Relaxed structures: Fm-3m Na2Se(111) on C2/c SnNb2O6(100)

4 cells of Na2Se(111) on 3 of SnNb2O6(100), with [10-1] along [010]; the film is strained by +2.4% and +0.9% in the plane and −0.9% along its normal. The learned potential PET-MAD placed the film on the substrate, for up to three pairs of terminations. DFT then relaxed up to 6 Å on each side of the interface, with the rest of the substrate held and the rest of the film rigid, and the same atoms of each slab alone.

The interface (40 Na, 36 Nb, 108 O, 20 Se and 18 Sn atoms), relaxed in r2SCAN+rVV10:
222
Lattice="4.8764 0 0 0 16.6512 0 0 0 57.6" pbc="T T F"
Sn 1.002 0.714 7.157
Sn 1.002 6.264 7.157
Sn 1.002 11.815 7.157
O 1.975 4.568 7.929
O 1.975 10.118 7.929
O 1.975 15.668 7.929
O 2.613 1.699 8.05
O 2.613 7.249 8.05
O 2.613 12.8 8.05
O 4.797 0.149 9.007
O 4.797 5.699 9.007
O 4.797 11.249 9.007
O 0.109 2.809 9.099
O 0.109 8.359 9.099
O 0.109 13.91 9.099
Nb 3.534 1.459 9.602
Nb 1.266 4.153 9.565
Nb 3.534 7.009 9.602
Nb 1.266 9.704 9.565
Nb 3.534 12.56 9.602
Nb 1.266 15.254 9.565
O 2.186 0.389 10.492
O 2.714 3.182 10.464
O 2.186 5.939 10.492
O 2.714 8.733 10.464
O 2.186 11.49 10.492
O 2.714 14.283 10.464
O 4.595 1.603 11.526
O 0.252 4.394 11.466
O 4.595 7.154 11.526
O 0.252 9.945 11.466
O 4.595 12.704 11.526
O 0.252 15.495 11.466
Nb 1.17 0.624 12.368
Nb 3.706 3.4 12.368
Nb 1.17 6.175 12.368
Nb 3.706 8.95 12.368
Nb 1.17 11.725 12.368
Nb 3.706 14.5 12.368
O 2.236 2.053 12.826
O 2.641 4.829 12.826
O 2.236 7.604 12.826
O 2.641 10.379 12.826
O 2.236 13.154 12.826
O 2.641 15.929 12.826
O 0.387 0.192 14.025
O 4.489 2.967 14.025
O 0.387 5.742 14.025
O 4.489 8.517 14.025
O 0.387 11.292 14.025
O 4.489 14.068 14.025
Sn 3.736 1.088 15.262
Sn 1.141 3.863 15.262
Sn 3.736 6.638 15.262
Sn 1.141 9.413 15.262
Sn 3.736 12.188 15.262
Sn 1.141 14.964 15.262
O 0.387 1.984 16.498
O 4.489 4.759 16.498
O 0.387 7.534 16.498
O 4.489 10.309 16.498
O 0.387 13.085 16.498
O 4.489 15.86 16.498
O 2.236 0.122 17.697
O 2.641 2.897 17.697
O 2.236 5.672 17.697
O 2.641 8.448 17.697
O 2.236 11.223 17.697
O 2.641 13.998 17.697
Nb 1.17 1.551 18.155
Nb 3.706 4.326 18.155
Nb 1.17 7.101 18.155
Nb 3.706 9.877 18.155
Nb 1.17 12.652 18.155
Nb 3.706 15.427 18.155
O 4.569 0.594 19.005
O 0.307 3.369 19.005
O 4.569 6.145 19.005
O 0.307 8.92 19.005
O 4.569 11.695 19.005
O 0.307 14.47 19.005
O 2.131 1.731 20.058
O 2.745 4.506 20.058
O 2.131 7.281 20.058
O 2.745 10.057 20.058
O 2.131 12.832 20.058
O 2.745 15.607 20.058
Nb 3.608 0.774 20.907
Nb 1.268 3.55 20.907
Nb 3.608 6.325 20.907
Nb 1.268 9.1 20.907
Nb 3.608 11.875 20.907
Nb 1.268 14.65 20.907
O 4.674 2.203 21.365
O 0.203 4.978 21.365
O 4.674 7.754 21.365
O 0.203 10.529 21.365
O 4.674 13.304 21.365
O 0.203 16.079 21.365
O 2.825 0.342 22.564
O 2.051 3.117 22.564
O 2.825 5.892 22.564
O 2.051 8.667 22.564
O 2.825 11.442 22.564
O 2.051 14.217 22.564
Sn 1.298 1.238 23.8
Sn 3.579 4.013 23.8
Sn 1.298 6.788 23.8
Sn 3.579 9.563 23.8
Sn 1.298 12.338 23.8
Sn 3.579 15.114 23.8
O 2.825 2.134 25.037
O 2.051 4.909 25.037
O 2.825 7.684 25.037
O 2.051 10.459 25.037
O 2.825 13.235 25.037
O 2.051 16.01 25.037
O 4.674 0.272 26.236
O 0.203 3.047 26.236
O 4.674 5.822 26.236
O 0.203 8.598 26.236
O 4.674 11.373 26.236
O 0.203 14.148 26.236
Nb 3.61 1.7 26.688
Nb 1.268 4.476 26.697
Nb 3.607 7.248 26.697
Nb 1.268 10.025 26.694
Nb 3.601 12.795 26.698
Nb 1.267 15.569 26.693
O 2.134 0.742 27.534
O 2.746 3.526 27.534
O 2.743 9.062 27.543
O 2.738 14.613 27.547
O 2.137 6.3 27.559
O 2.139 11.84 27.557
O 4.547 1.883 28.588
O 0.352 4.65 28.615
O 4.575 7.415 28.603
O 0.319 10.216 28.58
O 4.557 12.98 28.606
O 0.324 15.748 28.596
Nb 1.158 0.941 29.406
Nb 3.707 3.714 29.441
Nb 3.711 9.26 29.434
Nb 3.696 14.809 29.447
Nb 1.18 6.477 29.466
Nb 1.143 12.019 29.464
O 2.211 2.379 29.896
O 2.747 5.2 29.902
O 2.252 7.904 29.949
O 2.671 10.701 29.945
O 2.218 13.453 29.944
O 2.705 16.286 29.904
O 4.56 8.816 31.012
O 0.51 0.473 31.077
O 4.418 3.27 31.098
O 0.423 11.522 31.107
O 4.445 14.423 31.106
O 0.591 5.953 31.165
Na 3.367 1.279 31.726
Na 3.367 12.527 31.846
Na 3.551 6.935 31.875
Sn 1.11 9.797 32.205
Sn 0.962 4.189 32.314
Sn 0.995 15.418 32.251
Se 4.31 16.531 34.233
Se 4.24 5.062 34.321
Se 4.377 8.856 34.346
Se 1.838 12.505 34.296
Na 1.714 6.753 34.851
Na 4.295 11.728 35.133
Na 1.955 15.205 35.147
Na 4.216 2.463 35.162
Na 1.937 9.884 35.371
Na 1.806 4.243 36.978
Na 4.306 8.222 37.124
Na 4.321 16.579 37.136
Na 1.845 12.582 37.198
Se 4.292 2.78 38.052
Se 1.853 6.943 38.052
Se 4.292 11.105 38.052
Se 1.853 15.268 38.052
Na 1.854 1.397 39
Na 4.292 5.56 39
Na 1.854 9.723 39
Na 4.292 13.885 39
Na 4.292 2.777 40.955
Na 1.854 6.94 40.955
Na 4.292 11.103 40.955
Na 1.854 15.266 40.955
Se 1.853 1.392 41.907
Se 4.292 5.555 41.907
Se 1.853 9.718 41.907
Se 4.292 13.881 41.907
Na 4.292 0.009 42.855
Na 1.854 4.172 42.855
Na 4.292 8.335 42.855
Na 1.854 12.498 42.855
Na 1.854 1.39 44.811
Na 4.292 5.552 44.811
Na 1.854 9.715 44.811
Na 4.292 13.878 44.811
Se 4.292 0.005 45.762
Se 1.853 4.167 45.762
Se 4.292 8.33 45.762
Se 1.853 12.493 45.762
Na 4.286 2.788 46.712
Na 1.848 6.951 46.712
Na 4.286 11.114 46.712
Na 1.848 15.277 46.712
Na 1.863 4.158 48.647
Na 4.301 8.321 48.647
Na 1.863 12.484 48.647
Na 4.301 16.647 48.647
Se 4.296 2.778 49.65
Se 1.858 6.941 49.65
Se 4.296 11.104 49.65
Se 1.858 15.266 49.65
Na 1.857 1.393 50.478
Na 4.295 5.556 50.478
Na 1.857 9.719 50.478
Na 4.295 13.882 50.478

The strained slab of Fm-3m Na2Se(111) alone (40 Na and 20 Se atoms), relaxed in r2SCAN+rVV10:
60
Lattice="4.8764 0 0 0 16.6512 0 0 0 30.24" pbc="T T F"
Na 1.77 1.358 6.557
Na 4.201 5.522 6.554
Na 1.772 9.688 6.558
Na 4.207 13.846 6.556
Se 1.767 4.138 7.38
Se 4.208 8.301 7.38
Se 1.771 12.464 7.377
Se 4.205 16.627 7.378
Na 4.205 2.754 8.374
Na 1.76 6.912 8.371
Na 4.22 11.076 8.374
Na 1.768 15.24 8.371
Na 1.767 4.132 10.306
Na 4.195 8.295 10.307
Na 1.76 12.453 10.301
Na 4.2 16.619 10.309
Se 4.201 2.75 11.26
Se 1.763 6.913 11.26
Se 4.201 11.076 11.26
Se 1.763 15.238 11.26
Na 1.763 1.367 12.208
Na 4.201 5.53 12.208
Na 1.763 9.693 12.208
Na 4.201 13.856 12.208
Na 4.201 2.747 14.164
Na 1.763 6.91 14.164
Na 4.201 11.073 14.164
Na 1.763 15.236 14.164
Se 1.763 1.362 15.115
Se 4.201 5.525 15.115
Se 1.763 9.688 15.115
Se 4.201 13.851 15.115
Na 1.763 4.142 16.063
Na 4.201 8.305 16.063
Na 1.763 12.468 16.063
Na 4.201 16.631 16.063
Na 1.763 1.36 18.019
Na 4.201 5.523 18.019
Na 1.763 9.685 18.019
Na 4.201 13.848 18.019
Se 1.763 4.138 18.97
Se 4.201 8.3 18.97
Se 1.763 12.463 18.97
Se 4.201 16.626 18.97
Na 4.196 2.758 19.92
Na 1.757 6.921 19.92
Na 4.196 11.084 19.92
Na 1.757 15.247 19.92
Na 1.772 4.128 21.856
Na 4.21 8.291 21.856
Na 1.772 12.454 21.856
Na 4.21 16.617 21.856
Se 4.205 2.748 22.858
Se 1.767 6.911 22.858
Se 4.205 11.074 22.858
Se 1.767 15.237 22.858
Na 1.766 1.364 23.686
Na 4.204 5.526 23.686
Na 1.766 9.689 23.686
Na 4.204 13.852 23.686
